Relaxed structures: Pm-3m ScPt(110) on P63/mmc MoSe2(0001)

6 cells of ScPt(110) on 10 of MoSe2(0001), with [1-11] along [1-100]; the film is strained by +2.9% and +0.9% in the plane and −1.7% along its normal. The learned potential PET-MAD placed the film on the substrate, for up to three pairs of terminations. DFT then relaxed up to 6 Å on each side of the interface, with the rest of the substrate held and the rest of the film rigid, and the same atoms of each slab alone.

The interface (40 Mo, 30 Pt, 30 Sc and 80 Se atoms), relaxed in r2SCAN+rVV10:
180
Lattice="0 5.733 0 -16.5498 0 0 0 0 48" pbc="T T F"
Se -14.89 0.955 6.712
Se -11.58 0.955 6.712
Se -8.27 0.955 6.712
Se -4.96 0.955 6.712
Se -1.65 0.955 6.712
Se -16.545 3.822 6.712
Se -13.235 3.822 6.712
Se -9.925 3.822 6.712
Se -6.615 3.822 6.712
Se -3.305 3.822 6.712
Mo -16.547 1.91 8.367
Mo -13.237 1.91 8.367
Mo -9.927 1.91 8.367
Mo -6.617 1.91 8.367
Mo -3.307 1.91 8.367
Mo -14.892 4.777 8.367
Mo -11.582 4.777 8.367
Mo -8.272 4.777 8.367
Mo -4.962 4.777 8.367
Mo -1.652 4.777 8.367
Se -14.892 0.954 10.016
Se -11.582 0.954 10.016
Se -8.273 0.954 10.016
Se -4.963 0.954 10.016
Se -1.653 0.954 10.016
Se -16.547 3.821 10.016
Se -13.237 3.821 10.016
Se -9.928 3.821 10.016
Se -6.617 3.821 10.016
Se -3.308 3.821 10.016
Se -13.24 1.911 13.301
Se -9.93 1.911 13.301
Se -6.62 1.911 13.301
Se -3.31 1.911 13.301
Se 0 1.911 13.301
Se -14.895 4.777 13.301
Se -11.585 4.777 13.301
Se -8.275 4.777 13.301
Se -4.965 4.777 13.301
Se -1.655 4.777 13.301
Mo -14.895 0.956 14.96
Mo -11.585 0.956 14.96
Mo -8.275 0.956 14.96
Mo -4.965 0.956 14.96
Mo -1.655 0.956 14.96
Mo -13.24 3.822 14.96
Mo -9.93 3.822 14.96
Mo -6.62 3.822 14.96
Mo -3.31 3.822 14.96
Mo 0 3.822 14.96
Se -13.24 1.911 16.619
Se -9.93 1.911 16.619
Se -6.62 1.911 16.619
Se -3.31 1.911 16.619
Se 0 1.911 16.619
Se -14.895 4.777 16.619
Se -11.585 4.777 16.619
Se -8.275 4.777 16.619
Se -4.965 4.777 16.619
Se -1.655 4.777 16.619
Se -14.895 0.956 19.863
Se -11.585 0.956 19.863
Se -8.275 0.956 19.863
Se -4.965 0.956 19.863
Se -1.655 0.956 19.863
Se -13.24 3.822 19.863
Se -9.93 3.822 19.863
Se -6.62 3.822 19.863
Se -3.31 3.822 19.863
Se 0 3.822 19.863
Mo -13.24 1.911 21.523
Mo -9.93 1.911 21.523
Mo -6.62 1.911 21.523
Mo -3.31 1.911 21.523
Mo 0 1.911 21.523
Mo -14.895 4.777 21.523
Mo -11.585 4.777 21.523
Mo -8.275 4.777 21.523
Mo -4.965 4.777 21.523
Mo -1.655 4.777 21.523
Se -14.895 0.956 23.182
Se -11.585 0.956 23.182
Se -8.275 0.956 23.182
Se -4.965 0.956 23.182
Se -1.655 0.956 23.182
Se -13.24 3.822 23.182
Se -9.93 3.822 23.182
Se -6.62 3.822 23.182
Se -3.31 3.822 23.182
Se 0 3.822 23.182
Se -13.233 1.902 26.341
Se -0.008 1.904 26.333
Se -11.555 4.763 26.322
Se -9.914 1.921 26.396
Se -6.633 1.941 26.392
Se -3.339 1.926 26.409
Se -14.904 4.772 26.355
Se -8.269 4.792 26.444
Se -4.999 4.789 26.41
Se -1.675 4.78 26.363
Mo -11.589 0.906 27.99
Mo -14.91 0.97 27.999
Mo -1.63 0.959 28.013
Mo -13.199 3.831 27.978
Mo -0.022 3.792 28.004
Mo -3.32 3.862 28.049
Mo -8.25 1.003 28.065
Mo -5.021 0.973 28.061
Mo -9.973 3.834 28.053
Mo -6.615 3.808 28.088
Se -14.896 4.77 29.635
Se -16.532 1.9 29.705
Se -13.232 1.919 29.656
Se -9.994 1.902 29.736
Se -3.308 1.923 29.677
Se -11.627 4.787 29.718
Se -1.627 4.778 29.701
Se -6.624 1.9 29.794
Se -8.316 4.81 29.767
Se -4.946 4.806 29.761
Sc -6.478 4.199 32.12
Sc -9.197 0.396 32.182
Sc -0.958 0.376 32.172
Sc -12.022 2.223 32.211
Sc -3.664 2.284 32.344
Sc -14.753 4.217 32.312
Pt -6.381 1.362 32.48
Pt -11.965 5.108 32.471
Pt -14.759 1.347 32.583
Pt -9.257 3.203 32.571
Pt -0.939 3.245 32.566
Pt -3.722 5.133 32.555
Pt -10.609 1.297 34.512
Pt -13.307 3.227 34.535
Pt -5.163 3.252 34.526
Pt -7.827 5.188 34.457
Sc -13.339 0.357 34.571
Sc -5.103 0.364 34.58
Pt -2.286 1.314 34.563
Sc -16.121 2.281 34.596
Sc -7.84 2.284 34.555
Sc -10.596 4.198 34.572
Sc -2.329 4.205 34.587
Pt -16.151 5.158 34.552
Sc -9.22 0.37 36.813
Sc -0.945 0.37 36.813
Pt -14.737 1.326 36.813
Pt -6.462 1.326 36.813
Sc -11.979 2.281 36.813
Sc -3.704 2.281 36.813
Pt -9.22 3.237 36.813
Pt -0.945 3.237 36.813
Sc -14.737 4.192 36.813
Sc -6.462 4.192 36.813
Pt -11.979 5.148 36.813
Pt -3.704 5.148 36.813
Sc -13.361 0.363 39.068
Sc -5.086 0.363 39.068
Pt -10.613 1.318 39.099
Pt -2.338 1.318 39.099
Sc -16.119 2.275 39.068
Sc -7.844 2.275 39.068
Pt -13.371 3.229 39.099
Pt -5.096 3.229 39.099
Sc -10.603 4.186 39.068
Sc -2.328 4.186 39.068
Pt -16.13 5.14 39.099
Pt -7.855 5.14 39.099
Pt -14.746 1.313 41.117
Pt -6.471 1.313 41.117
Pt -9.229 3.224 41.117
Pt -0.954 3.224 41.117
Pt -11.988 5.135 41.117
Pt -3.713 5.135 41.117
Sc -9.226 0.363 41.347
Sc -0.952 0.363 41.347
Sc -11.985 2.274 41.347
Sc -3.71 2.274 41.347
Sc -14.743 4.185 41.347
Sc -6.468 4.185 41.347

The strained slab of Pm-3m ScPt(110) alone (30 Pt and 30 Sc atoms), relaxed in r2SCAN+rVV10:
60
Lattice="0 5.733 0 -16.5498 0 0 0 0 22.4" pbc="T T F"
Sc -9.219 0.389 6.666
Sc -0.944 0.389 6.666
Sc -11.977 2.3 6.666
Sc -3.702 2.3 6.666
Sc -14.735 4.211 6.666
Sc -6.46 4.211 6.666
Pt -14.738 1.341 6.896
Pt -6.463 1.341 6.896
Pt -9.221 3.252 6.896
Pt -0.946 3.252 6.896
Pt -11.979 5.163 6.896
Pt -3.704 5.163 6.896
Sc -13.356 0.388 8.946
Sc -5.081 0.388 8.946
Pt -10.599 1.346 8.913
Pt -2.325 1.346 8.913
Sc -16.114 2.299 8.946
Sc -7.839 2.299 8.946
Pt -13.358 3.257 8.913
Pt -5.083 3.257 8.913
Sc -10.598 4.21 8.946
Sc -2.323 4.21 8.946
Pt -16.116 5.168 8.913
Pt -7.841 5.168 8.913
Sc -9.217 0.389 11.2
Sc -0.942 0.389 11.2
Pt -14.733 1.345 11.2
Pt -6.458 1.345 11.2
Sc -11.975 2.3 11.2
Sc -3.7 2.3 11.2
Pt -9.217 3.256 11.2
Pt -0.942 3.256 11.2
Sc -14.733 4.211 11.2
Sc -6.458 4.211 11.2
Pt -11.975 5.167 11.2
Pt -3.7 5.167 11.2
Sc -13.357 0.382 13.454
Sc -5.082 0.382 13.454
Pt -10.609 1.337 13.485
Pt -2.334 1.337 13.485
Sc -16.116 2.293 13.454
Sc -7.841 2.293 13.454
Pt -13.367 3.248 13.485
Pt -5.093 3.248 13.485
Sc -10.599 4.204 13.454
Sc -2.324 4.204 13.454
Pt -16.126 5.159 13.485
Pt -7.851 5.159 13.485
Pt -14.742 1.332 15.504
Pt -6.467 1.332 15.504
Pt -9.226 3.243 15.504
Pt -0.951 3.243 15.504
Pt -11.984 5.154 15.504
Pt -3.709 5.154 15.504
Sc -9.223 0.382 15.734
Sc -0.948 0.382 15.734
Sc -11.981 2.293 15.734
Sc -3.706 2.293 15.734
Sc -14.739 4.204 15.734
Sc -6.464 4.204 15.734
